Relaxed structures from a DFT study of Si at the Σ9 (221)[1-10] symmetric tilt grain boundary in fcc Cu

They can include metastable forms and reference structures, such as a clean host or a free molecule. Learned potentials proposed many of the starting structures, and made any amorphous part.

A periodic cell (Cu159Si), relaxed in r2SCAN with the first 24 atoms held:
160
Lattice="5.0567 7.5851 0 -5.0567 7.5851 0 0 0 24.3459" pbc="T T T"
Cu 0 0.867 0.545
Cu -2.528 8.452 0.545
Cu 0 8.452 0.545
Cu 2.528 8.452 0.545
Cu -1.264 2.915 1.049
Cu 1.264 2.915 1.049
Cu -1.264 10.5 1.049
Cu 1.264 10.5 1.049
Cu -2.529 5.087 1.557
Cu 0 5.087 1.557
Cu 2.529 5.087 1.557
Cu 0 12.672 1.557
Cu -3.793 8.88 22.789
Cu -1.264 8.88 22.789
Cu 1.264 8.88 22.789
Cu 3.793 8.88 22.789
Cu -2.529 6.708 23.297
Cu 0 6.707 23.297
Cu 2.529 6.708 23.297
Cu 0 14.293 23.297
Cu -1.264 4.66 23.801
Cu 1.264 4.66 23.801
Cu -1.264 12.245 23.801
Cu 1.264 12.245 23.801
Cu -3.789 7.14 2.216
Cu -1.261 7.14 2.217
Cu 1.269 7.142 2.219
Cu 3.795 7.141 2.216
Cu 0.008 1.672 2.86
Cu -2.521 9.258 2.858
Cu 0.007 9.257 2.86
Cu 2.536 9.259 2.859
Cu -1.256 3.807 3.386
Cu 1.272 3.806 3.387
Cu -1.256 11.391 3.386
Cu 1.272 11.392 3.386
Cu -2.519 5.9 3.99
Cu 0.01 5.898 3.986
Cu 2.538 5.897 3.99
Cu 0.008 13.483 3.985
Cu -3.779 7.992 4.62
Cu -1.253 7.992 4.62
Cu 1.276 7.99 4.623
Cu 3.805 7.989 4.622
Cu 0.013 2.532 5.196
Cu -2.514 10.116 5.191
Cu 0.016 10.117 5.196
Cu 2.543 10.116 5.195
Cu -1.247 4.64 5.774
Cu 1.281 4.641 5.776
Cu -1.249 12.226 5.775
Cu 1.28 12.225 5.773
Cu -2.51 6.728 6.403
Cu 0.004 6.724 6.389
Cu 2.547 6.729 6.403
Cu 0.033 14.307 6.388
Cu -3.772 8.837 6.983
Cu -1.245 8.838 6.983
Cu 1.286 8.836 6.987
Cu 3.813 8.834 6.987
Cu 0.024 3.384 7.558
Cu -2.508 10.968 7.554
Cu 0.018 10.97 7.558
Cu 2.55 10.982 7.552
Cu -1.239 5.474 8.191
Cu 1.292 5.482 8.19
Cu -1.247 13.066 8.189
Cu 1.286 13.058 8.191
Cu -5.042 7.563 8.793
Cu -2.504 7.562 8.789
Cu 0.035 7.566 8.792
Si 2.553 7.561 8.777
Cu -1.239 2.101 9.315
Cu 1.289 2.107 9.315
Cu -1.236 9.694 9.315
Cu 1.295 9.685 9.316
Cu -2.498 4.222 9.963
Cu 0.026 4.223 9.96
Cu 2.558 4.21 9.963
Cu 0.034 11.806 9.96
Cu -3.761 6.279 10.617
Cu -1.234 6.281 10.616
Cu 1.296 6.286 10.61
Cu 3.822 6.283 10.611
Cu 2.566 8.435 11.097
Cu -2.491 8.454 11.127
Cu 0.053 0.871 11.151
Cu 0.021 8.458 11.153
Cu -1.233 2.907 11.634
Cu 1.298 2.917 11.632
Cu -1.228 10.503 11.633
Cu 1.305 10.493 11.635
Cu -2.508 6.703 12.716
Cu 0.022 6.697 12.718
Cu 2.549 6.707 12.722
Cu 0.018 14.282 12.718
Cu -1.245 4.658 13.225
Cu 1.285 4.661 13.222
Cu -1.246 12.246 13.225
Cu 1.284 12.243 13.226
Cu 0.025 2.491 13.736
Cu -2.503 10.074 13.734
Cu 0.026 10.076 13.736
Cu 2.554 10.074 13.738
Cu -3.772 8.017 14.386
Cu -1.243 8.018 14.386
Cu 1.284 8.019 14.388
Cu 3.814 8.019 14.389
Cu -2.511 5.903 15.034
Cu 0.018 5.902 15.035
Cu 2.546 5.903 15.038
Cu 0.018 13.487 15.036
Cu -1.246 3.767 15.562
Cu 1.283 3.769 15.559
Cu -1.247 11.353 15.561
Cu 1.283 11.352 15.562
Cu 0.018 1.675 16.162
Cu -2.511 9.259 16.162
Cu 0.017 9.26 16.162
Cu 2.545 9.259 16.164
Cu -3.779 7.17 16.794
Cu -1.25 7.171 16.795
Cu 1.278 7.171 16.795
Cu 3.807 7.17 16.796
Cu -2.515 5.043 17.366
Cu 0.013 5.043 17.366
Cu 2.542 5.043 17.369
Cu 0.014 12.627 17.366
Cu -1.252 2.934 17.948
Cu 1.277 2.935 17.946
Cu -1.251 10.519 17.946
Cu 1.277 10.519 17.948
Cu 0.01 0.848 18.573
Cu -2.518 8.433 18.573
Cu 0.01 8.434 18.573
Cu 2.538 8.433 18.574
Cu -3.783 6.326 19.156
Cu -1.254 6.326 19.155
Cu 1.273 6.326 19.155
Cu 3.803 6.326 19.156
Cu -2.52 4.198 19.725
Cu 0.008 4.198 19.726
Cu 2.537 4.197 19.727
Cu 0.009 11.783 19.726
Cu -1.258 2.107 20.358
Cu 1.27 2.107 20.357
Cu -1.258 9.692 20.357
Cu 1.27 9.692 20.357
Cu 0.006 0.016 20.962
Cu -2.523 7.601 20.962
Cu 0.005 7.601 20.962
Cu 2.533 7.601 20.962
Cu -1.26 5.466 21.486
Cu 1.269 5.466 21.486
Cu -1.26 13.051 21.487
Cu 1.269 13.051 21.487
Cu 0.002 3.348 22.129
Cu -2.526 10.933 22.13
Cu 0.002 10.933 22.129
Cu 2.53 10.934 22.128

A periodic cell (Cu160Si), relaxed in r2SCAN with the first 24 atoms held:
161
Lattice="5.0567 7.5851 0 -5.0567 7.5851 0 0 0 24.3459" pbc="T T T"
Cu 0 0.867 0.545
Cu -2.528 8.452 0.545
Cu 0 8.452 0.545
Cu 2.528 8.452 0.545
Cu -1.264 2.915 1.049
Cu 1.264 2.915 1.049
Cu -1.264 10.5 1.049
Cu 1.264 10.5 1.049
Cu -2.529 5.087 1.557
Cu 0 5.087 1.557
Cu 2.529 5.087 1.557
Cu 0 12.672 1.557
Cu -3.793 8.88 22.789
Cu -1.264 8.88 22.789
Cu 1.264 8.88 22.789
Cu 3.793 8.88 22.789
Cu -2.529 6.708 23.297
Cu 0 6.707 23.297
Cu 2.529 6.708 23.297
Cu 0 14.293 23.297
Cu -1.264 4.66 23.801
Cu 1.264 4.66 23.801
Cu -1.264 12.245 23.801
Cu 1.264 12.245 23.801
Cu -3.789 7.137 2.196
Cu -1.26 7.137 2.2
Cu 1.267 7.136 2.203
Cu 3.795 7.137 2.2
Cu 0.005 1.668 2.842
Cu 2.534 9.25 2.848
Cu -2.52 9.253 2.842
Cu 0.009 9.25 2.848
Cu -1.258 3.799 3.369
Cu 1.272 3.802 3.37
Cu -1.256 11.385 3.369
Cu 1.272 11.383 3.369
Cu -2.521 5.888 3.956
Cu 0.009 5.893 3.971
Cu 2.538 5.893 3.97
Cu 0.009 13.474 3.956
Cu -3.78 7.979 4.581
Cu -1.252 7.976 4.591
Cu 1.276 7.976 4.606
Cu 3.804 7.977 4.592
Cu 0.012 2.522 5.157
Cu -2.514 10.107 5.157
Cu 0.017 10.103 5.166
Cu 2.539 10.103 5.167
Cu -1.251 4.626 5.737
Cu 1.279 4.634 5.744
Cu -1.248 12.212 5.737
Cu 1.279 12.21 5.736
Cu -2.514 6.7 6.337
Cu 0.021 14.286 6.338
Cu 0.013 6.712 6.377
Cu 2.549 6.713 6.378
Cu -3.774 8.821 6.916
Cu -1.24 8.82 6.932
Cu 3.806 8.82 6.934
Cu 1.283 8.816 6.966
Cu 0.019 3.364 7.497
Cu -2.506 10.95 7.497
Cu 0.027 10.953 7.509
Cu 2.541 10.952 7.51
Cu -1.247 5.441 8.14
Cu -1.235 13.029 8.141
Cu 1.286 13.022 8.148
Cu 1.287 5.456 8.152
Cu -2.501 7.518 8.665
Cu 0.022 15.104 8.668
Cu 0.02 7.533 8.769
Cu 2.555 7.532 8.771
Cu -1.268 2.114 9.24
Cu 1.291 2.096 9.228
Cu -1.207 9.7 9.238
Cu 1.289 9.69 9.286
Cu -2.505 4.203 9.94
Cu 0.013 4.197 9.881
Cu 2.573 4.199 9.881
Cu 0.031 11.789 9.941
Cu -1.213 6.221 10.588
Cu 1.295 6.208 10.621
Cu 3.803 6.226 10.593
Cu -3.762 6.256 10.575
Cu -0.074 0.81 10.888
Cu -2.382 8.389 10.886
Cu 0.069 8.425 11.078
Cu 2.531 8.429 11.078
Cu -1.23 2.882 11.621
Cu 1.296 3.023 11.553
Cu -1.236 10.463 11.621
Cu 1.295 10.486 11.632
Si -3.752 8.629 12.646
Cu -2.464 6.691 12.708
Cu 0.026 6.722 12.714
Cu 2.546 6.727 12.714
Cu -0.014 14.288 12.712
Cu -1.24 4.659 13.217
Cu 1.288 4.696 13.246
Cu -1.239 12.25 13.209
Cu 1.287 12.247 13.228
Cu 0.006 2.578 13.836
Cu 0.031 10.098 13.754
Cu 2.546 10.096 13.754
Cu -2.48 10.17 13.839
Cu -1.255 8.037 14.415
Cu 1.284 8.032 14.396
Cu 3.823 8.036 14.418
Cu -3.774 7.932 14.711
Cu 0.008 5.919 15.039
Cu 2.554 5.919 15.038
Cu -2.504 5.866 15.064
Cu 0.011 13.452 15.063
Cu -1.253 3.782 15.601
Cu 1.282 3.814 15.629
Cu 1.282 11.35 15.593
Cu -1.238 11.37 15.602
Cu 0.014 9.264 16.179
Cu 2.546 9.265 16.179
Cu 0.004 1.709 16.26
Cu -2.501 9.296 16.259
Cu -1.267 7.175 16.808
Cu 1.277 7.175 16.802
Cu 3.82 7.176 16.808
Cu -3.779 7.135 16.929
Cu -2.516 5.035 17.406
Cu 0.005 5.063 17.393
Cu 2.551 5.065 17.392
Cu 0.015 12.621 17.406
Cu -1.26 2.945 17.991
Cu 1.277 2.961 18.003
Cu -1.242 10.532 17.991
Cu 1.277 10.512 17.968
Cu 0.008 0.857 18.623
Cu -2.515 8.441 18.622
Cu 0.007 8.431 18.583
Cu 2.541 8.431 18.583
Cu -3.781 6.314 19.218
Cu -1.26 6.331 19.174
Cu 1.274 6.33 19.17
Cu 3.809 6.331 19.174
Cu -2.524 4.194 19.754
Cu 0.004 4.208 19.752
Cu 2.542 4.208 19.752
Cu 0.014 11.781 19.755
Cu -1.261 2.11 20.38
Cu 1.27 2.116 20.387
Cu -1.255 9.694 20.38
Cu 1.27 9.686 20.369
Cu 0.006 0.018 20.983
Cu -2.521 7.603 20.983
Cu 0.006 7.599 20.969
Cu 2.535 7.6 20.97
Cu -1.262 5.466 21.498
Cu 1.269 5.468 21.498
Cu 1.269 13.046 21.515
Cu -1.257 13.053 21.498
Cu 0.001 3.351 22.145
Cu -2.525 10.934 22.145
Cu 0.003 10.929 22.144
Cu 2.529 10.93 22.145

A slab (Cu159Si), relaxed in r2SCAN with the first 24 atoms held:
160
Lattice="5.0567 7.5851 0 -5.0567 7.5851 0 0 0 36.21" pbc="T T F"
Cu -3.795 8.882 16.549
Cu -1.267 8.882 16.549
Cu 1.262 8.882 16.549
Cu 3.79 8.882 16.549
Cu -2.531 6.708 17.066
Cu -0.002 6.707 17.066
Cu 2.526 6.708 17.066
Cu -0.002 14.293 17.066
Cu -1.267 4.665 17.564
Cu 1.262 4.665 17.564
Cu -1.267 12.25 17.564
Cu 1.262 12.25 17.564
Cu -0.002 0.872 18.65
Cu -2.531 8.457 18.65
Cu -0.002 8.457 18.65
Cu 2.526 8.457 18.65
Cu -1.267 2.915 19.148
Cu 1.262 2.915 19.148
Cu -1.267 10.5 19.148
Cu 1.262 10.5 19.148
Cu -2.531 5.089 19.665
Cu -0.002 5.089 19.665
Cu 2.526 5.089 19.665
Cu -0.002 12.674 19.665
Cu -2.522 6.702 6.481
Cu 0.006 6.702 6.479
Cu 2.534 6.701 6.48
Cu 0.006 14.286 6.481
Cu -1.258 4.63 6.991
Cu 1.27 4.63 6.99
Cu -1.258 12.216 6.991
Cu 1.27 12.216 6.992
Cu 0.006 2.544 7.544
Cu -2.522 10.13 7.545
Cu 0.006 10.13 7.545
Cu 2.535 10.13 7.545
Cu -3.786 8.056 8.107
Cu -1.258 8.056 8.107
Cu 1.27 8.056 8.107
Cu 3.799 8.056 8.107
Cu -2.522 5.919 8.775
Cu 0.006 5.919 8.774
Cu 2.535 5.919 8.774
Cu 0.006 13.504 8.775
Cu -1.258 3.784 9.337
Cu 1.27 3.784 9.338
Cu -1.259 11.37 9.339
Cu 1.27 11.369 9.339
Cu 0.006 1.676 9.927
Cu -2.522 9.261 9.928
Cu 0.006 9.261 9.928
Cu 2.534 9.261 9.927
Cu -3.787 7.175 10.537
Cu -1.259 7.175 10.537
Cu 1.269 7.175 10.537
Cu 3.798 7.175 10.537
Cu -2.525 5.055 11.121
Cu 0.003 5.055 11.121
Cu 2.532 5.055 11.121
Cu 0.003 12.64 11.122
Cu -1.261 2.941 11.71
Cu 1.267 2.941 11.711
Cu -1.261 10.526 11.712
Cu 1.267 10.526 11.711
Cu 0.003 0.848 12.33
Cu -2.526 8.433 12.331
Cu 0.002 8.433 12.331
Cu 2.531 8.433 12.33
Cu -3.789 6.33 12.911
Cu -1.261 6.33 12.912
Cu 1.267 6.33 12.911
Cu 3.796 6.33 12.912
Cu -2.527 4.203 13.487
Cu 0.001 4.203 13.487
Cu 2.53 4.204 13.487
Cu 0.002 11.789 13.487
Cu -1.263 2.109 14.117
Cu 1.265 2.109 14.117
Cu -1.263 9.694 14.118
Cu 1.266 9.694 14.117
Cu 0.001 0.018 14.722
Cu -2.528 7.603 14.721
Cu 0.001 7.603 14.722
Cu 2.529 7.603 14.722
Cu -1.265 5.471 15.247
Cu 1.263 5.471 15.247
Cu -1.265 13.056 15.247
Cu 1.264 13.056 15.247
Cu -0.001 3.353 15.891
Cu -2.529 10.938 15.89
Cu -0.001 10.938 15.89
Cu 2.528 10.938 15.891
Cu -3.794 7.145 20.326
Cu -1.266 7.142 20.315
Cu 1.262 7.145 20.325
Cu 3.791 7.145 20.327
Cu -0.002 1.677 20.969
Cu -2.53 9.262 20.965
Cu 0 9.262 20.965
Cu 2.528 9.262 20.968
Cu -1.266 3.808 21.491
Cu 1.261 3.811 21.491
Cu -1.265 11.396 21.49
Cu 1.264 11.396 21.491
Cu -2.527 5.9 22.097
Cu -0.003 5.901 22.097
Cu 2.526 5.903 22.098
Cu 0 13.489 22.098
Cu -3.789 7.997 22.73
Cu -1.263 7.99 22.716
Cu 1.262 7.997 22.731
Cu 3.794 7.998 22.735
Cu 0.001 2.537 23.305
Cu -2.53 10.125 23.296
Cu 0.003 10.125 23.296
Cu 2.53 10.122 23.305
Cu -1.263 4.637 23.886
Cu 1.261 4.644 23.883
Cu -1.264 12.232 23.88
Cu 1.268 12.229 23.883
Cu -2.527 6.727 24.508
Cu 0 6.728 24.508
Cu 2.526 6.736 24.506
Cu 0.004 14.321 24.506
Cu -3.788 8.848 25.096
Cu -1.265 8.84 25.061
Cu 1.26 8.848 25.095
Cu 3.793 8.849 25.103
Cu 0.002 3.381 25.681
Cu -2.53 10.974 25.664
Cu 0.005 10.975 25.664
Cu 2.531 10.967 25.68
Cu -1.261 5.456 26.293
Cu 1.271 5.461 26.298
Cu 1.263 13.045 26.298
Cu -1.262 13.061 26.284
Cu -5.052 7.581 26.883
Cu -2.524 7.572 26.874
Cu 0 7.572 26.874
Cu 2.528 7.581 26.882
Cu 1.264 2.131 27.438
Cu -1.261 9.7 27.375
Cu 1.271 9.717 27.437
Cu -1.261 2.133 27.45
Cu -2.536 4.254 28.126
Cu 0.014 4.254 28.127
Cu 2.553 4.261 28.125
Cu -0.018 11.846 28.124
Cu -3.79 6.343 28.668
Cu -1.26 6.322 28.668
Cu 1.269 6.343 28.667
Cu 3.795 6.367 28.666
Cu 0.013 0.857 29.229
Cu -2.513 8.416 29.22
Cu -0.005 8.417 29.22
Cu 2.525 8.443 29.227
Cu -1.26 2.914 29.744
Si -1.259 10.431 29.682
Cu 1.337 2.913 29.771
Cu 1.2 10.5 29.77

A slab (Cu159Si), relaxed in r2SCAN with the first 24 atoms held:
160
Lattice="5.0567 7.5851 0 -5.0567 7.5851 0 0 0 36.21" pbc="T T F"
Cu -3.795 8.882 16.549
Cu -1.267 8.882 16.549
Cu 1.262 8.882 16.549
Cu 3.79 8.882 16.549
Cu -2.531 6.708 17.066
Cu -0.002 6.707 17.066
Cu 2.526 6.708 17.066
Cu -0.002 14.293 17.066
Cu -1.267 4.665 17.564
Cu 1.262 4.665 17.564
Cu -1.267 12.25 17.564
Cu 1.262 12.25 17.564
Cu -0.002 0.872 18.65
Cu -2.531 8.457 18.65
Cu -0.002 8.457 18.65
Cu 2.526 8.457 18.65
Cu -1.267 2.915 19.148
Cu 1.262 2.915 19.148
Cu -1.267 10.5 19.148
Cu 1.262 10.5 19.148
Cu -2.531 5.089 19.665
Cu -0.002 5.089 19.665
Cu 2.526 5.089 19.665
Cu -0.002 12.674 19.665
Cu -2.525 6.702 6.48
Cu 0.004 6.702 6.48
Cu 2.532 6.702 6.479
Cu 0.003 14.287 6.48
Cu -1.261 4.63 6.99
Cu 1.268 4.63 6.99
Cu -1.261 12.215 6.99
Cu 1.267 12.215 6.99
Cu 0.003 2.544 7.543
Cu -2.525 10.129 7.543
Cu 0.003 10.129 7.543
Cu 2.532 10.13 7.543
Cu -3.789 8.056 8.106
Cu -1.261 8.056 8.107
Cu 1.268 8.056 8.107
Cu 3.796 8.056 8.107
Cu -2.525 5.918 8.774
Cu 0.003 5.918 8.774
Cu 2.532 5.919 8.774
Cu 0.003 13.504 8.774
Cu -1.261 3.784 9.338
Cu 1.267 3.784 9.337
Cu -1.262 11.37 9.338
Cu 1.267 11.37 9.337
Cu 0.003 1.676 9.927
Cu -2.525 9.261 9.927
Cu 0.003 9.261 9.927
Cu 2.531 9.261 9.927
Cu -3.79 7.175 10.536
Cu -1.262 7.174 10.537
Cu 1.267 7.175 10.536
Cu 3.795 7.175 10.536
Cu -2.527 5.055 11.12
Cu 0.001 5.055 11.12
Cu 2.529 5.055 11.121
Cu 0.001 12.64 11.121
Cu -1.264 2.94 11.711
Cu 1.265 2.941 11.71
Cu -1.264 10.526 11.71
Cu 1.265 10.526 11.71
Cu 0 0.848 12.33
Cu -2.528 8.433 12.33
Cu 0 8.433 12.33
Cu 2.529 8.433 12.33
Cu -3.791 6.33 12.911
Cu -1.263 6.33 12.911
Cu 1.265 6.33 12.911
Cu 3.793 6.33 12.91
Cu -2.528 4.203 13.486
Cu 0 4.203 13.486
Cu 2.529 4.203 13.485
Cu 0 11.788 13.486
Cu -1.264 2.108 14.117
Cu 1.264 2.109 14.116
Cu -1.265 9.694 14.116
Cu 1.264 9.694 14.117
Cu -0.001 0.017 14.721
Cu -2.53 7.603 14.721
Cu -0.001 7.603 14.722
Cu 2.527 7.602 14.721
Cu -1.266 5.471 15.246
Cu 1.263 5.471 15.246
Cu -1.265 13.056 15.246
Cu 1.263 13.056 15.246
Cu -0.001 3.353 15.889
Cu -2.53 10.938 15.889
Cu -0.001 10.938 15.889
Cu 2.527 10.938 15.889
Cu -3.793 7.144 20.324
Cu -1.265 7.144 20.328
Cu 1.262 7.145 20.325
Cu 3.792 7.144 20.321
Cu 0 1.679 20.966
Cu -2.528 9.262 20.969
Cu -0.003 9.263 20.968
Cu 2.526 9.264 20.965
Cu -1.265 3.814 21.491
Cu 1.266 3.812 21.495
Cu -1.265 11.396 21.498
Cu 1.261 11.397 21.493
Cu -2.529 5.902 22.102
Cu 0.002 5.902 22.103
Cu 2.529 5.901 22.096
Cu -0.001 13.485 22.096
Cu -3.791 7.999 22.73
Cu -1.264 7.997 22.738
Cu 1.263 7.999 22.73
Cu 3.793 7.999 22.723
Cu 0.004 2.543 23.298
Cu -2.525 10.124 23.308
Cu -0.001 10.125 23.308
Cu 2.528 10.128 23.298
Cu -1.263 4.643 23.89
Cu 1.267 4.64 23.89
Cu -1.263 12.226 23.897
Cu 1.263 12.225 23.889
Cu -2.527 6.734 24.513
Cu 0 6.734 24.513
Cu 2.526 6.734 24.494
Cu 0.004 14.319 24.494
Cu -1.263 8.849 25.104
Cu -3.789 8.853 25.094
Cu 1.262 8.854 25.093
Cu 3.793 8.854 25.077
Cu 0.003 3.379 25.679
Cu -2.524 10.973 25.694
Cu 0 10.973 25.693
Cu 2.53 10.965 25.679
Cu -1.261 5.463 26.299
Cu 1.262 5.463 26.291
Cu 1.273 13.049 26.29
Cu -1.261 13.069 26.296
Cu -5.054 7.586 26.856
Cu -2.528 7.577 26.885
Cu 0.005 7.577 26.885
Cu 2.533 7.586 26.856
Cu -1.261 2.135 27.433
Cu 1.272 2.127 27.449
Cu 1.264 9.713 27.448
Cu -1.259 9.721 27.452
Cu -2.528 4.256 28.117
Cu 0.01 4.255 28.117
Cu 2.55 4.281 28.157
Cu -0.012 11.866 28.157
Cu -3.81 6.331 28.688
Cu -1.259 6.326 28.672
Cu 1.291 6.33 28.689
Si 3.797 6.355 28.658
Cu -0.012 0.8 29.235
Cu -2.525 8.408 29.223
Cu 0.006 8.408 29.223
Cu 2.549 8.386 29.234
Cu -1.259 2.893 29.735
Cu 1.257 2.876 29.739
Cu 1.281 10.461 29.738
Cu -1.259 10.448 29.764

A slab (Cu159Si), relaxed in r2SCAN with the first 24 atoms held:
160
Lattice="5.0567 7.5851 0 -5.0567 7.5851 0 0 0 36.21" pbc="T T F"
Cu -3.795 8.882 16.549
Cu -1.267 8.882 16.549
Cu 1.262 8.882 16.549
Cu 3.79 8.882 16.549
Cu -2.531 6.708 17.066
Cu -0.002 6.707 17.066
Cu 2.526 6.708 17.066
Cu -0.002 14.293 17.066
Cu -1.267 4.665 17.564
Cu 1.262 4.665 17.564
Cu -1.267 12.25 17.564
Cu 1.262 12.25 17.564
Cu -0.002 0.872 18.65
Cu -2.531 8.457 18.65
Cu -0.002 8.457 18.65
Cu 2.526 8.457 18.65
Cu -1.267 2.915 19.148
Cu 1.262 2.915 19.148
Cu -1.267 10.5 19.148
Cu 1.262 10.5 19.148
Cu -2.531 5.089 19.665
Cu -0.002 5.089 19.665
Cu 2.526 5.089 19.665
Cu -0.002 12.674 19.665
Cu -2.524 6.7 6.479
Cu 0.004 6.7 6.48
Cu 2.532 6.7 6.481
Cu 0.004 14.285 6.481
Cu -1.26 4.629 6.99
Cu 1.268 4.629 6.991
Cu -1.26 12.214 6.991
Cu 1.269 12.214 6.991
Cu 0.004 2.544 7.544
Cu -2.524 10.129 7.544
Cu 0.004 10.129 7.543
Cu 2.533 10.128 7.543
Cu -3.788 8.055 8.107
Cu -1.26 8.055 8.107
Cu 1.268 8.055 8.107
Cu 3.797 8.055 8.107
Cu -2.524 5.918 8.774
Cu 0.004 5.918 8.774
Cu 2.533 5.918 8.774
Cu 0.005 13.503 8.775
Cu -1.26 3.784 9.337
Cu 1.268 3.784 9.338
Cu -1.26 11.368 9.338
Cu 1.268 11.369 9.338
Cu 0.004 1.675 9.927
Cu -2.524 9.261 9.927
Cu 0.004 9.26 9.927
Cu 2.532 9.26 9.927
Cu -3.789 7.174 10.536
Cu -1.261 7.174 10.536
Cu 1.268 7.174 10.537
Cu 3.796 7.174 10.537
Cu -2.526 5.055 11.12
Cu 0.002 5.054 11.121
Cu 2.531 5.054 11.121
Cu 0.002 12.639 11.122
Cu -1.263 2.94 11.71
Cu 1.266 2.94 11.711
Cu -1.263 10.525 11.711
Cu 1.266 10.525 11.71
Cu 0.002 0.848 12.33
Cu -2.527 8.433 12.33
Cu 0.001 8.432 12.33
Cu 2.53 8.433 12.33
Cu -3.791 6.329 12.911
Cu -1.263 6.329 12.91
Cu 1.266 6.329 12.912
Cu 3.794 6.329 12.912
Cu -2.528 4.203 13.485
Cu 0.001 4.203 13.486
Cu 2.529 4.203 13.486
Cu 0.001 11.788 13.487
Cu -1.263 2.109 14.116
Cu 1.265 2.109 14.117
Cu -1.264 9.694 14.117
Cu 1.264 9.694 14.116
Cu 0 0.018 14.721
Cu -2.528 7.602 14.721
Cu 0 7.602 14.721
Cu 2.528 7.603 14.721
Cu -1.265 5.471 15.246
Cu 1.263 5.471 15.246
Cu -1.265 13.056 15.247
Cu 1.263 13.056 15.246
Cu -0.001 3.353 15.89
Cu -2.53 10.938 15.89
Cu -0.001 10.938 15.89
Cu 2.527 10.938 15.888
Cu -3.793 7.143 20.32
Cu -1.266 7.142 20.319
Cu 1.262 7.144 20.326
Cu 3.791 7.145 20.326
Cu -0.003 1.677 20.966
Cu -2.53 9.261 20.965
Cu 0 9.261 20.967
Cu 2.526 9.263 20.97
Cu -1.269 3.811 21.494
Cu 1.261 3.812 21.488
Cu -1.265 11.397 21.489
Cu 1.264 11.396 21.494
Cu -2.529 5.9 22.102
Cu -0.004 5.902 22.098
Cu 2.527 5.904 22.098
Cu 0.002 13.487 22.098
Cu -3.793 7.992 22.723
Cu -1.265 7.992 22.723
Cu 1.263 7.996 22.735
Cu 3.793 7.996 22.735
Cu -0.003 2.542 23.299
Cu -2.529 10.126 23.295
Cu 0.003 10.126 23.299
Cu 2.529 10.124 23.309
Cu -1.267 4.641 23.893
Cu 1.259 4.646 23.878
Cu -1.262 12.231 23.878
Cu 1.265 12.225 23.893
Cu -2.529 6.731 24.515
Cu -0.003 6.73 24.508
Cu 2.527 6.732 24.511
Cu 0.001 14.315 24.509
Cu -3.798 8.847 25.072
Cu -1.261 8.847 25.072
Cu 1.263 8.85 25.1
Cu 3.792 8.85 25.099
Cu -0.001 3.385 25.679
Cu -2.529 10.975 25.655
Cu 0 10.97 25.679
Cu 2.528 10.966 25.689
Cu -1.265 5.471 26.307
Cu 1.264 5.462 26.293
Cu -1.264 13.046 26.293
Cu 1.266 13.056 26.308
Cu -2.529 7.594 26.88
Cu 0.009 7.571 26.875
Cu 2.529 7.576 26.884
Cu -0.009 15.155 26.875
Cu -1.257 2.125 27.45
Cu 1.272 2.118 27.407
Cu -1.272 9.703 27.408
Cu 1.257 9.71 27.45
Cu -2.528 4.263 28.116
Cu 0.002 4.261 28.127
Cu 2.528 4.257 28.103
Cu -0.002 11.846 28.127
Cu -3.781 6.347 28.712
Cu -1.273 6.347 28.711
Cu 1.267 6.327 28.675
Cu 3.792 6.326 28.676
Cu 0.016 0.819 29.239
Si -2.526 8.395 29.247
Cu -0.014 8.405 29.24
Cu 2.529 8.418 29.224
Cu -1.261 2.901 29.738
Cu 1.286 2.852 29.721
Cu -1.284 10.438 29.722
Cu 1.262 10.487 29.738
